Relaxed structures from a DFT study of Co at the coincidence interface of Cu(111) with Ta-terminated trigonal Ta2N(0001)

They can include metastable forms and reference structures, such as a clean host or a free molecule. Learned potentials proposed many of the starting structures, and made any amorphous part.

A periodic cell (CoCu90N18Ta36, net moment 1.7 μB), relaxed in r2SCAN with the first 31 atoms held:
145
Lattice="8.849 2.1896 0 -6.3207 6.5687 0 0 0 24.4581" pbc="T T T"
N 0.414 4.614 19.546
N 3.371 5.349 19.546
N 1.256 7.543 19.546
N -0.437 1.718 19.59
N 2.528 2.434 19.555
N 5.494 3.158 19.59
N -2.545 3.871 19.59
N -4.647 6.081 19.555
N -1.689 6.802 19.555
Ta 1.271 1.219 20.847
Ta 4.208 1.929 20.847
Ta -2.966 5.6 20.847
Ta 7.206 2.64 20.903
Ta -0.844 3.46 20.903
Ta 2.095 4.14 20.853
Ta 4.999 4.837 20.903
Ta 0.005 6.324 20.853
Ta 2.941 7.042 20.853
Cu 0.53 4.938 23.033
Cu 3.032 5.288 23.033
Cu -3.376 7.295 23.031
Cu 1.479 7.28 23.033
Cu 0.284 0.52 23.115
Cu 1.645 2.766 23.072
Cu 4.096 3.133 23.115
Cu -1.868 5.094 23.115
Cu -4.493 5.151 23.072
Cu -0.961 7.4 23.072
Cu -0.794 2.678 23.284
Cu 6.504 2.988 23.284
Cu 5.651 5.271 23.284
Cu 2.96 2.189 0.722
Cu 1.738 4.372 0.684
Cu 0.381 6.535 0.685
Cu -4.638 6.589 0.72
Cu -2.12 6.567 0.721
Cu 2.933 6.628 0.684
Cu 0.465 2.147 0.811
Cu 5.411 2.181 0.811
Cu 7.942 2.185 0.762
Cu -0.802 4.337 0.76
Cu -3.353 4.449 0.809
Cu 4.233 4.445 0.761
Cu -2.109 2.196 0.885
Cu 1.702 1.469 2.832
Cu 4.203 1.458 2.831
Cu 0.437 3.667 2.819
Cu 2.952 3.662 2.801
Cu -0.844 5.847 2.802
Cu -3.378 5.867 2.831
Cu 1.686 5.85 2.776
Cu 4.201 5.861 2.819
Cu 0.418 8.022 2.819
Cu 2.948 8.042 2.802
Cu -0.831 1.463 2.852
Cu -2.107 3.676 2.85
Cu 5.464 3.654 2.853
Cu 0.422 0.74 4.886
Cu 2.95 0.745 4.89
Cu -0.842 2.94 4.885
Cu 1.683 2.944 4.885
Cu 4.211 2.938 4.885
Cu 6.75 2.932 4.887
Cu -4.641 5.116 4.885
Cu -2.103 5.125 4.885
Cu 0.428 5.131 4.893
Cu 2.942 5.124 4.892
Cu 5.476 5.122 4.888
Cu -0.833 7.311 4.884
Cu 1.69 7.308 4.891
Cu 0.405 2.216 6.932
Cu 2.958 2.227 6.92
Cu 5.497 2.22 6.93
Cu -3.369 4.384 6.94
Cu -4.654 6.584 6.922
Cu -2.094 6.571 6.92
Cu -2.104 2.211 6.95
Cu 7.99 2.209 6.965
Cu -0.831 4.381 6.96
Cu 1.692 4.398 6.996
Cu 4.225 4.417 6.961
Cu 0.425 6.583 6.991
Cu 2.945 6.589 6.992
Cu 1.679 1.537 8.907
Cu 4.262 1.46 8.899
Cu -3.412 5.854 8.921
Cu -0.851 1.514 9.034
Cu -2.122 3.653 9.03
Cu 3.054 3.699 9.038
Cu 5.521 3.671 9.021
Cu -0.859 5.766 9.025
Cu 2.875 8.112 9.035
Cu 0.467 3.642 9.092
Cu 1.69 5.852 9.099
Cu 4.226 5.922 9.084
Cu 0.378 8.027 9.085
Cu 2.949 0.815 10.778
Cu 0.533 1.169 11.116
Cu 4.517 2.678 11.088
Cu -2.506 5.04 11.101
Cu -4.891 5.465 11.145
Cu -0.979 6.958 11.122
Cu 6.919 2.945 11.17
Cu -0.933 3.091 11.18
Co 2.061 3.115 11.175
Cu 0.471 5.022 11.194
Cu 5.413 4.993 11.164
Cu 3.049 5.312 11.2
Cu 1.529 7.324 11.202
Ta 0.809 2.924 13.336
Ta 3.733 3.669 13.324
Ta -3.394 7.291 13.261
Ta 5.911 1.484 13.352
Ta 6.723 4.378 13.391
Ta -1.249 5.125 13.351
Ta 1.672 5.836 13.39
Ta 4.623 6.538 13.354
Ta 2.506 8.722 13.352
N 2.515 2.414 14.634
N 5.445 3.164 14.649
N -4.635 6.087 14.636
N -1.711 6.826 14.63
N -0.433 1.687 14.653
N -2.533 3.905 14.651
N 0.408 4.614 14.673
N 3.361 5.349 14.675
N 1.246 7.543 14.678
Ta 1.251 1.215 15.919
Ta 4.2 1.946 15.919
Ta 7.148 2.678 15.938
Ta -0.857 3.406 15.936
Ta 2.094 4.132 15.935
Ta 5.046 4.867 15.934
Ta -2.96 5.6 15.917
Ta -0.018 6.331 15.934
Ta 2.939 7.061 15.935
Ta 5.891 1.458 18.288
Ta 8.844 2.189 18.288
Ta 0.834 2.909 18.287
Ta 3.791 3.64 18.29
Ta 6.735 4.372 18.31
Ta -1.276 5.099 18.288
Ta 1.679 5.833 18.278
Ta 4.633 6.562 18.286
Ta -3.377 7.292 18.279

A periodic cell (CoCu90N18Ta36, net moment 1.6 μB), relaxed in r2SCAN with the first 31 atoms held:
145
Lattice="8.849 2.1896 0 -6.3207 6.5687 0 0 0 24.4581" pbc="T T T"
N 0.414 4.614 19.546
N 3.371 5.349 19.546
N 1.256 7.543 19.546
N -0.437 1.718 19.59
N 2.528 2.434 19.555
N 5.494 3.158 19.59
N -2.545 3.871 19.59
N -4.647 6.081 19.555
N -1.689 6.802 19.555
Ta 1.271 1.219 20.847
Ta 4.208 1.929 20.847
Ta -2.966 5.6 20.847
Ta 7.206 2.64 20.903
Ta -0.844 3.46 20.903
Ta 2.095 4.14 20.853
Ta 4.999 4.837 20.903
Ta 0.005 6.324 20.853
Ta 2.941 7.042 20.853
Cu 0.53 4.938 23.033
Cu 3.032 5.288 23.033
Cu -3.376 7.295 23.031
Cu 1.479 7.28 23.033
Cu 0.284 0.52 23.115
Cu 1.645 2.766 23.072
Cu 4.096 3.133 23.115
Cu -1.868 5.094 23.115
Cu -4.493 5.151 23.072
Cu -0.961 7.4 23.072
Cu -0.794 2.678 23.284
Cu 6.504 2.988 23.284
Cu 5.651 5.271 23.284
Cu 2.964 2.183 0.721
Cu 1.742 4.365 0.682
Cu 0.385 6.528 0.684
Cu -4.634 6.582 0.721
Cu -2.116 6.561 0.722
Cu 2.937 6.622 0.684
Cu 0.469 2.14 0.81
Cu 5.416 2.174 0.812
Cu 7.946 2.179 0.762
Cu -0.799 4.33 0.762
Cu -3.349 4.443 0.811
Cu 4.237 4.439 0.762
Cu -2.106 2.189 0.884
Cu 4.21 1.446 2.833
Cu 1.71 1.458 2.832
Cu 2.96 3.649 2.803
Cu 0.447 3.656 2.818
Cu -0.836 5.836 2.803
Cu 1.694 5.838 2.775
Cu -3.37 5.856 2.833
Cu 4.208 5.85 2.82
Cu 0.426 8.01 2.819
Cu 2.955 8.031 2.801
Cu -0.824 1.452 2.852
Cu 5.471 3.642 2.853
Cu -2.1 3.663 2.853
Cu 0.432 0.724 4.883
Cu -0.829 2.924 4.885
Cu 1.695 2.926 4.889
Cu 4.222 2.921 4.889
Cu 6.759 2.915 4.885
Cu -4.63 5.101 4.885
Cu -2.091 5.108 4.886
Cu 0.439 5.114 4.892
Cu 2.954 5.106 4.894
Cu 5.484 5.103 4.889
Cu -3.36 7.298 4.89
Cu -0.822 7.296 4.885
Cu 1.702 7.288 4.889
Cu -2.089 2.188 6.943
Cu 0.423 2.193 6.936
Cu 2.975 2.205 6.927
Cu 5.51 2.199 6.936
Cu -3.355 4.358 6.934
Cu -4.639 6.564 6.92
Cu -2.079 6.552 6.921
Cu 8.003 2.185 6.959
Cu -0.815 4.359 6.961
Cu 1.708 4.377 6.998
Cu 4.237 4.393 6.971
Cu 0.439 6.561 6.99
Cu 2.96 6.566 6.991
Cu 4.281 1.442 8.916
Cu 1.707 1.502 8.913
Cu -3.394 5.815 8.907
Cu -0.832 1.485 9.023
Cu -2.107 3.622 9.023
Cu 5.537 3.645 9.03
Cu -0.843 5.737 9.024
Cu 2.89 8.088 9.026
Cu 0.485 3.611 9.089
Cu 3.074 3.671 9.057
Cu 1.701 5.83 9.098
Cu 4.235 5.892 9.089
Cu 0.392 8.001 9.085
Cu -3.338 7.299 10.774
Cu 0.54 1.119 11.107
Cu 2.079 2.987 11.147
Cu -2.491 4.99 11.1
Cu -4.889 5.41 11.13
Cu -0.952 6.908 11.124
Co 4.536 2.653 11.165
Cu 6.929 2.921 11.16
Cu -0.921 3.049 11.171
Cu 0.503 4.957 11.203
Cu 5.406 4.97 11.159
Cu 3.034 5.242 11.204
Cu 1.539 7.292 11.197
Ta 2.921 0.724 13.257
Ta 5.896 1.494 13.332
Ta 3.756 3.665 13.321
Ta -1.245 5.117 13.349
Ta 2.499 8.724 13.348
Ta 0.789 2.934 13.363
Ta 6.717 4.376 13.38
Ta 1.67 5.841 13.398
Ta 4.622 6.531 13.351
N 2.512 2.42 14.624
N -2.534 3.904 14.649
N -4.641 6.084 14.628
N -1.712 6.827 14.621
N -0.438 1.688 14.651
N 5.446 3.166 14.654
N 0.407 4.623 14.682
N 3.357 5.357 14.683
N 1.241 7.546 14.677
Ta 1.25 1.216 15.916
Ta 4.193 1.948 15.913
Ta 7.149 2.681 15.939
Ta -0.859 3.408 15.934
Ta 2.092 4.135 15.937
Ta 5.042 4.871 15.937
Ta -2.964 5.605 15.912
Ta -0.021 6.331 15.935
Ta 2.94 7.067 15.938
Ta 5.891 1.459 18.288
Ta 8.843 2.191 18.29
Ta 0.833 2.909 18.285
Ta 3.791 3.64 18.29
Ta 6.735 4.373 18.31
Ta -1.277 5.1 18.287
Ta 1.678 5.833 18.279
Ta 4.634 6.563 18.287
Ta -3.377 7.292 18.277

A periodic cell (CoCu90N18Ta36, net moment 1.6 μB), relaxed in r2SCAN with the first 31 atoms held:
145
Lattice="8.849 2.1896 0 -6.3207 6.5687 0 0 0 24.4581" pbc="T T T"
N 0.414 4.614 19.546
N 3.371 5.349 19.546
N 1.256 7.543 19.546
N -0.437 1.718 19.59
N 2.528 2.434 19.555
N 5.494 3.158 19.59
N -2.545 3.871 19.59
N -4.647 6.081 19.555
N -1.689 6.802 19.555
Ta 1.271 1.219 20.847
Ta 4.208 1.929 20.847
Ta -2.966 5.6 20.847
Ta 7.206 2.64 20.903
Ta -0.844 3.46 20.903
Ta 2.095 4.14 20.853
Ta 4.999 4.837 20.903
Ta 0.005 6.324 20.853
Ta 2.941 7.042 20.853
Cu 0.53 4.938 23.033
Cu 3.032 5.288 23.033
Cu -3.376 7.295 23.031
Cu 1.479 7.28 23.033
Cu 0.284 0.52 23.115
Cu 1.645 2.766 23.072
Cu 4.096 3.133 23.115
Cu -1.868 5.094 23.115
Cu -4.493 5.151 23.072
Cu -0.961 7.4 23.072
Cu -0.794 2.678 23.284
Cu 6.504 2.988 23.284
Cu 5.651 5.271 23.284
Cu 2.955 2.187 0.721
Cu 1.733 4.37 0.684
Cu 0.377 6.533 0.684
Cu -4.643 6.586 0.722
Cu -2.124 6.564 0.719
Cu 2.928 6.626 0.683
Cu 0.461 2.145 0.811
Cu 5.406 2.178 0.81
Cu 7.937 2.183 0.762
Cu -0.808 4.334 0.761
Cu -3.358 4.446 0.809
Cu 4.228 4.443 0.761
Cu 6.736 4.383 0.884
Cu 1.693 1.465 2.832
Cu 4.195 1.453 2.831
Cu 0.429 3.663 2.819
Cu 2.944 3.657 2.801
Cu -0.852 5.843 2.801
Cu 1.678 5.846 2.775
Cu -3.385 5.862 2.831
Cu 4.192 5.858 2.819
Cu 0.41 8.018 2.819
Cu 2.939 8.038 2.802
Cu -0.839 1.459 2.853
Cu 5.456 3.649 2.851
Cu -2.116 3.672 2.851
Cu 0.41 0.734 4.885
Cu 2.937 0.739 4.887
Cu -0.854 2.935 4.886
Cu 1.671 2.938 4.884
Cu 4.2 2.93 4.885
Cu 6.737 2.926 4.887
Cu -4.651 5.111 4.883
Cu -2.114 5.119 4.886
Cu 0.415 5.125 4.892
Cu 2.93 5.118 4.891
Cu 5.462 5.114 4.886
Cu -0.845 7.306 4.884
Cu 1.679 7.3 4.891
Cu 0.389 2.211 6.932
Cu 2.942 2.219 6.918
Cu 5.481 2.21 6.934
Cu -3.383 4.372 6.936
Cu 6.728 4.391 6.948
Cu -4.669 6.576 6.921
Cu -2.109 6.564 6.918
Cu 7.976 2.199 6.963
Cu -0.846 4.374 6.965
Cu 1.673 4.393 6.994
Cu 4.209 4.407 6.961
Cu 0.41 6.574 6.993
Cu 2.933 6.58 6.99
Cu 1.661 1.522 8.901
Cu 4.235 1.452 8.903
Cu -3.425 5.835 8.909
Cu -0.873 1.501 9.027
Cu -2.139 3.637 9.03
Cu 3.028 3.695 9.025
Cu 5.496 3.658 9.027
Cu -0.874 5.756 9.032
Cu 2.86 8.101 9.034
Cu 0.448 3.639 9.104
Cu 1.671 5.846 9.104
Cu 4.208 5.908 9.085
Cu 0.358 8.015 9.083
Cu 2.92 0.763 10.773
Cu 0.495 1.129 11.103
Cu 4.471 2.67 11.091
Cu 2.032 3.032 11.118
Cu -2.506 5.022 11.094
Cu -4.905 5.422 11.139
Cu -1.001 6.967 11.116
Cu 6.88 2.93 11.168
Cu -0.942 3.065 11.171
Cu 5.394 4.986 11.17
Cu 3.026 5.261 11.195
Cu 1.515 7.308 11.201
Co 0.445 5.015 11.269
Ta 2.933 0.732 13.262
Ta 5.915 1.481 13.349
Ta 0.797 2.94 13.348
Ta 3.748 3.679 13.342
Ta -1.23 5.118 13.325
Ta 6.729 4.378 13.389
Ta 1.67 5.826 13.384
Ta 4.628 6.537 13.36
Ta 2.51 8.725 13.351
N 2.514 2.42 14.629
N 5.448 3.168 14.647
N -4.631 6.089 14.631
N -1.706 6.821 14.624
N -0.428 1.692 14.653
N -2.527 3.906 14.651
N 0.408 4.621 14.689
N 3.364 5.352 14.684
N 1.248 7.541 14.675
Ta 1.256 1.216 15.915
Ta 4.201 1.95 15.912
Ta 7.149 2.682 15.936
Ta -0.859 3.406 15.941
Ta 2.1 4.131 15.94
Ta 5.048 4.867 15.938
Ta -2.958 5.604 15.914
Ta -0.017 6.334 15.938
Ta 2.943 7.062 15.934
Ta 5.891 1.459 18.285
Ta 8.844 2.19 18.287
Ta 0.835 2.909 18.287
Ta 3.792 3.639 18.289
Ta 6.736 4.372 18.311
Ta -1.277 5.1 18.29
Ta 1.68 5.834 18.28
Ta 4.634 6.562 18.286
Ta -3.376 7.292 18.276

A periodic cell (CoCu90N18Ta36, net moment 1.8 μB), relaxed in r2SCAN with the first 31 atoms held:
145
Lattice="8.849 2.1896 0 -6.3207 6.5687 0 0 0 24.4581" pbc="T T T"
N 0.414 4.614 19.546
N 3.371 5.349 19.546
N 1.256 7.543 19.546
N -0.437 1.718 19.59
N 2.528 2.434 19.555
N 5.494 3.158 19.59
N -2.545 3.871 19.59
N -4.647 6.081 19.555
N -1.689 6.802 19.555
Ta 1.271 1.219 20.847
Ta 4.208 1.929 20.847
Ta -2.966 5.6 20.847
Ta 7.206 2.64 20.903
Ta -0.844 3.46 20.903
Ta 2.095 4.14 20.853
Ta 4.999 4.837 20.903
Ta 0.005 6.324 20.853
Ta 2.941 7.042 20.853
Cu 0.53 4.938 23.033
Cu 3.032 5.288 23.033
Cu -3.376 7.295 23.031
Cu 1.479 7.28 23.033
Cu 0.284 0.52 23.115
Cu 1.645 2.766 23.072
Cu 4.096 3.133 23.115
Cu -1.868 5.094 23.115
Cu -4.493 5.151 23.072
Cu -0.961 7.4 23.072
Cu -0.794 2.678 23.284
Cu 6.504 2.988 23.284
Cu 5.651 5.271 23.284
Cu 2.95 2.186 0.722
Cu 1.728 4.369 0.685
Cu 0.371 6.532 0.683
Cu -4.647 6.586 0.721
Cu -2.13 6.563 0.719
Cu 2.923 6.625 0.684
Cu 0.456 2.144 0.813
Cu 5.401 2.178 0.81
Cu 7.933 2.182 0.763
Cu -0.813 4.333 0.761
Cu -3.363 4.445 0.808
Cu 4.223 4.442 0.76
Cu 6.731 4.382 0.884
Cu 1.684 1.463 2.833
Cu 4.186 1.451 2.829
Cu 0.42 3.661 2.82
Cu 2.936 3.655 2.801
Cu -0.861 5.842 2.801
Cu 1.668 5.845 2.775
Cu -3.395 5.86 2.83
Cu 4.184 5.856 2.817
Cu 0.401 8.016 2.82
Cu 2.931 8.037 2.802
Cu -0.848 1.457 2.853
Cu 5.448 3.647 2.85
Cu -2.124 3.67 2.851
Cu 0.397 0.732 4.888
Cu 2.925 0.735 4.887
Cu -0.868 2.931 4.887
Cu 1.658 2.935 4.885
Cu 4.187 2.927 4.883
Cu 6.725 2.922 4.889
Cu -4.665 5.108 4.883
Cu -2.127 5.117 4.884
Cu 0.401 5.123 4.891
Cu 2.917 5.116 4.887
Cu 5.451 5.11 4.885
Cu -0.858 7.303 4.884
Cu 1.666 7.299 4.893
Cu 0.371 2.205 6.935
Cu 2.926 2.214 6.917
Cu 5.464 2.207 6.936
Cu -3.399 4.366 6.932
Cu -4.683 6.573 6.921
Cu -2.124 6.558 6.918
Cu 7.957 2.198 6.97
Cu -0.863 4.37 6.961
Cu 1.657 4.393 6.987
Cu 4.189 4.404 6.955
Cu 6.712 4.385 6.954
Cu 0.393 6.575 6.994
Cu 2.916 6.579 6.992
Cu 4.217 1.439 8.9
Cu 1.644 1.516 8.904
Cu -3.443 5.821 8.907
Cu -2.161 3.632 9.03
Cu 3.002 3.691 9.018
Cu 5.469 3.655 9.023
Cu -0.893 5.75 9.027
Cu 2.842 8.103 9.035
Cu -0.9 1.498 9.051
Cu 0.429 3.631 9.081
Cu 1.652 5.852 9.098
Cu 4.186 5.899 9.081
Cu 0.337 8.022 9.101
Cu 2.903 0.743 10.771
Cu 0.475 1.119 11.105
Cu 4.443 2.658 11.074
Cu 2.021 3.012 11.117
Cu -2.513 5.021 11.107
Cu -4.917 5.401 11.132
Cu -1 6.952 11.12
Co 6.839 2.914 11.235
Cu -0.945 3.08 11.17
Cu 0.47 5 11.201
Cu 5.384 4.981 11.164
Cu 3.008 5.245 11.197
Cu 1.514 7.311 11.208
Ta 2.941 0.73 13.258
Ta 5.917 1.491 13.334
Ta 3.759 3.675 13.336
Ta 2.518 8.717 13.35
Ta 0.802 2.936 13.355
Ta 6.737 4.37 13.374
Ta -1.242 5.124 13.353
Ta 1.68 5.833 13.4
Ta 4.631 6.533 13.355
N -0.425 1.689 14.646
N 2.519 2.419 14.627
N 5.453 3.166 14.649
N -4.624 6.088 14.631
N -1.708 6.825 14.631
N -2.527 3.909 14.653
N 0.413 4.62 14.682
N 3.368 5.351 14.682
N 1.249 7.544 14.673
Ta 1.258 1.217 15.915
Ta 4.202 1.947 15.916
Ta 7.155 2.682 15.934
Ta -0.853 3.409 15.937
Ta 2.1 4.132 15.936
Ta 5.052 4.871 15.937
Ta -2.96 5.606 15.917
Ta -0.013 6.331 15.936
Ta 2.947 7.062 15.936
Ta 5.892 1.459 18.288
Ta 8.845 2.19 18.288
Ta 0.835 2.909 18.286
Ta 3.792 3.64 18.289
Ta 6.737 4.373 18.311
Ta -1.275 5.1 18.288
Ta 1.68 5.833 18.279
Ta 4.635 6.562 18.287
Ta -3.376 7.293 18.279

A periodic cell (CoCu90N18Ta36, net moment 2 μB), relaxed in r2SCAN with the first 31 atoms held:
145
Lattice="8.849 2.1896 0 -6.3207 6.5687 0 0 0 24.4581" pbc="T T T"
N 0.414 4.614 19.546
N 3.371 5.349 19.546
N 1.256 7.543 19.546
N -0.437 1.718 19.59
N 2.528 2.434 19.555
N 5.494 3.158 19.59
N -2.545 3.871 19.59
N -4.647 6.081 19.555
N -1.689 6.802 19.555
Ta 1.271 1.219 20.847
Ta 4.208 1.929 20.847
Ta -2.966 5.6 20.847
Ta 7.206 2.64 20.903
Ta -0.844 3.46 20.903
Ta 2.095 4.14 20.853
Ta 4.999 4.837 20.903
Ta 0.005 6.324 20.853
Ta 2.941 7.042 20.853
Cu 0.53 4.938 23.033
Cu 3.032 5.288 23.033
Cu -3.376 7.295 23.031
Cu 1.479 7.28 23.033
Cu 0.284 0.52 23.115
Cu 1.645 2.766 23.072
Cu 4.096 3.133 23.115
Cu -1.868 5.094 23.115
Cu -4.493 5.151 23.072
Cu -0.961 7.4 23.072
Cu -0.794 2.678 23.284
Cu 6.504 2.988 23.284
Cu 5.651 5.271 23.284
Cu 2.957 2.183 0.721
Cu 1.734 4.365 0.683
Cu 0.378 6.528 0.683
Cu -4.642 6.582 0.721
Cu -2.123 6.56 0.72
Cu 2.929 6.622 0.683
Cu 0.462 2.14 0.811
Cu 5.407 2.174 0.81
Cu 7.938 2.178 0.762
Cu -0.807 4.33 0.762
Cu -3.357 4.442 0.81
Cu 4.229 4.439 0.761
Cu 6.737 4.379 0.885
Cu 4.197 1.445 2.831
Cu 1.696 1.456 2.832
Cu 2.946 3.648 2.801
Cu 0.432 3.654 2.819
Cu -0.85 5.835 2.801
Cu 1.68 5.837 2.774
Cu -3.384 5.854 2.832
Cu 4.194 5.85 2.818
Cu 0.411 8.009 2.818
Cu 2.942 8.03 2.801
Cu -0.837 1.45 2.853
Cu 5.458 3.64 2.851
Cu -2.113 3.664 2.852
Cu 0.414 0.721 4.885
Cu 2.942 0.727 4.89
Cu -0.85 2.921 4.886
Cu 1.675 2.925 4.886
Cu 4.201 2.918 4.886
Cu 6.739 2.912 4.885
Cu -4.649 5.099 4.884
Cu -2.11 5.108 4.886
Cu 0.418 5.112 4.891
Cu 2.934 5.106 4.889
Cu 5.465 5.103 4.885
Cu -0.843 7.293 4.885
Cu 1.681 7.288 4.887
Cu 0.398 2.19 6.935
Cu 2.948 2.202 6.926
Cu 5.481 2.194 6.935
Cu -3.379 4.358 6.933
Cu 6.732 4.373 6.943
Cu -2.105 6.548 6.925
Cu -4.662 6.562 6.924
Cu 7.977 2.183 6.959
Cu -0.841 4.357 6.96
Cu 1.681 4.378 6.989
Cu 4.213 4.392 6.96
Cu 0.412 6.558 6.989
Cu 2.935 6.567 6.987
Cu 4.245 1.428 8.919
Cu 1.678 1.502 8.92
Cu -3.425 5.811 8.918
Cu -0.866 1.487 9.024
Cu -2.14 3.615 9.023
Cu 5.502 3.638 9.024
Cu 3.036 3.672 9.03
Cu -0.877 5.734 9.03
Cu 2.865 8.093 9.027
Cu 0.454 3.615 9.078
Cu 1.674 5.834 9.095
Cu 4.206 5.885 9.076
Cu 0.366 8.001 9.077
Co -3.379 7.293 10.814
Cu 0.511 1.126 11.106
Cu 4.498 2.633 11.105
Cu 2.061 3.003 11.129
Cu -2.512 4.99 11.103
Cu -4.914 5.398 11.126
Cu -0.968 6.92 11.128
Cu 6.9 2.925 11.165
Cu -0.944 3.059 11.164
Cu 0.489 4.968 11.195
Cu 5.385 4.956 11.162
Cu 3.017 5.246 11.194
Cu 1.517 7.3 11.194
Ta 2.935 0.734 13.271
Ta 0.795 2.935 13.349
Ta 3.752 3.68 13.343
Ta -1.241 5.119 13.344
Ta 4.628 6.535 13.347
Ta 2.503 8.724 13.346
Ta 5.912 1.485 13.351
Ta 6.727 4.382 13.379
Ta 1.672 5.84 13.387
N -0.431 1.691 14.65
N 2.513 2.424 14.629
N -4.636 6.087 14.628
N -1.707 6.824 14.628
N 5.451 3.171 14.65
N -2.529 3.907 14.651
N 0.409 4.622 14.677
N 3.362 5.358 14.677
N 1.248 7.546 14.677
Ta 1.254 1.22 15.917
Ta 4.199 1.95 15.917
Ta 7.15 2.684 15.938
Ta -0.856 3.409 15.938
Ta 2.097 4.135 15.935
Ta 5.048 4.871 15.937
Ta -2.961 5.606 15.916
Ta -0.017 6.333 15.935
Ta 2.942 7.065 15.935
Ta 5.892 1.459 18.288
Ta 8.844 2.19 18.289
Ta 0.834 2.909 18.287
Ta 3.792 3.64 18.289
Ta 6.736 4.373 18.311
Ta -1.276 5.1 18.288
Ta 1.679 5.834 18.279
Ta 4.634 6.562 18.287
Ta -3.376 7.293 18.278

A periodic cell (CoCu90N18Ta36, net moment 1.9 μB), relaxed in r2SCAN with the first 31 atoms held:
145
Lattice="8.849 2.1896 0 -6.3207 6.5687 0 0 0 24.4581" pbc="T T T"
N 0.414 4.614 19.546
N 3.371 5.349 19.546
N 1.256 7.543 19.546
N -0.437 1.718 19.59
N 2.528 2.434 19.555
N 5.494 3.158 19.59
N -2.545 3.871 19.59
N -4.647 6.081 19.555
N -1.689 6.802 19.555
Ta 1.271 1.219 20.847
Ta 4.208 1.929 20.847
Ta -2.966 5.6 20.847
Ta 7.206 2.64 20.903
Ta -0.844 3.46 20.903
Ta 2.095 4.14 20.853
Ta 4.999 4.837 20.903
Ta 0.005 6.324 20.853
Ta 2.941 7.042 20.853
Cu 0.53 4.938 23.033
Cu 3.032 5.288 23.033
Cu -3.376 7.295 23.031
Cu 1.479 7.28 23.033
Cu 0.284 0.52 23.115
Cu 1.645 2.766 23.072
Cu 4.096 3.133 23.115
Cu -1.868 5.094 23.115
Cu -4.493 5.151 23.072
Cu -0.961 7.4 23.072
Cu -0.794 2.678 23.284
Cu 6.504 2.988 23.284
Cu 5.651 5.271 23.284
Cu 2.957 2.181 0.72
Cu 1.734 4.364 0.683
Cu 0.377 6.526 0.683
Cu -4.641 6.58 0.72
Cu -2.124 6.559 0.72
Cu 2.929 6.621 0.683
Cu 0.462 2.138 0.81
Cu 5.407 2.173 0.809
Cu 7.938 2.176 0.761
Cu -0.807 4.328 0.761
Cu -3.357 4.441 0.809
Cu 4.229 4.437 0.761
Cu 6.736 4.377 0.883
Cu 4.197 1.442 2.829
Cu 1.696 1.454 2.83
Cu 2.946 3.646 2.8
Cu 5.458 3.638 2.85
Cu 0.432 3.652 2.818
Cu -0.851 5.832 2.8
Cu 1.679 5.835 2.773
Cu 4.194 5.848 2.817
Cu -3.384 5.852 2.831
Cu 0.412 8.007 2.817
Cu 2.942 8.027 2.8
Cu -0.837 1.448 2.851
Cu -2.114 3.661 2.85
Cu 0.413 0.719 4.883
Cu -0.851 2.919 4.885
Cu 1.675 2.922 4.884
Cu 4.203 2.915 4.883
Cu 6.74 2.909 4.884
Cu -4.65 5.095 4.883
Cu -2.112 5.104 4.885
Cu 0.417 5.11 4.887
Cu 2.933 5.102 4.888
Cu 5.465 5.099 4.883
Cu -3.379 7.293 4.886
Cu -0.842 7.29 4.882
Cu 1.682 7.285 4.888
Cu 0.397 2.19 6.931
Cu 2.951 2.2 6.92
Cu 5.484 2.19 6.933
Cu -3.381 4.349 6.933
Cu 6.732 4.371 6.947
Cu -2.105 6.543 6.919
Cu -4.663 6.558 6.917
Cu 7.978 2.181 6.961
Cu -0.842 4.355 6.959
Cu 1.677 4.375 6.987
Cu 4.213 4.386 6.962
Cu 0.414 6.554 6.987
Cu 2.935 6.561 6.988
Cu 4.244 1.425 8.909
Cu 1.673 1.495 8.904
Cu -3.423 5.804 8.905
Cu -0.861 1.48 9.025
Cu -2.137 3.615 9.025
Co 5.497 3.63 9.038
Cu 3.026 3.671 9.024
Cu -0.871 5.732 9.029
Cu 2.867 8.082 9.027
Cu 0.455 3.609 9.085
Cu 1.673 5.83 9.096
Cu 4.208 5.881 9.087
Cu 0.365 7.995 9.08
Cu -3.388 7.287 10.772
Cu 0.507 1.125 11.104
Cu 4.484 2.626 11.107
Cu 2.062 2.997 11.131
Cu -2.513 4.991 11.102
Cu -4.918 5.405 11.136
Cu -0.981 6.918 11.132
Cu 6.889 2.922 11.163
Cu -0.949 3.056 11.167
Cu 0.484 4.965 11.2
Cu 5.38 4.957 11.173
Cu 3.014 5.244 11.198
Cu 1.511 7.299 11.199
Ta 2.935 0.736 13.258
Ta 3.751 3.679 13.347
Ta -1.242 5.125 13.345
Ta 2.506 8.726 13.348
Ta 5.912 1.485 13.356
Ta 0.797 2.939 13.351
Ta 6.728 4.382 13.386
Ta 1.672 5.842 13.392
Ta 4.626 6.538 13.357
N -0.428 1.693 14.65
N 2.513 2.421 14.629
N -4.633 6.093 14.629
N -1.711 6.827 14.629
N 5.45 3.171 14.653
N -2.528 3.91 14.65
N 0.409 4.624 14.68
N 3.36 5.36 14.681
N 1.249 7.546 14.68
Ta 1.255 1.221 15.916
Ta 4.199 1.952 15.917
Ta 7.15 2.685 15.937
Ta -0.857 3.411 15.937
Ta 2.097 4.136 15.936
Ta 5.048 4.873 15.936
Ta -2.961 5.608 15.916
Ta -0.016 6.334 15.936
Ta 2.943 7.066 15.937
Ta 5.891 1.46 18.287
Ta 8.844 2.19 18.288
Ta 0.834 2.91 18.286
Ta 3.791 3.64 18.289
Ta 6.736 4.373 18.311
Ta -1.276 5.1 18.288
Ta 1.679 5.834 18.279
Ta 4.635 6.562 18.286
Ta -3.377 7.293 18.278
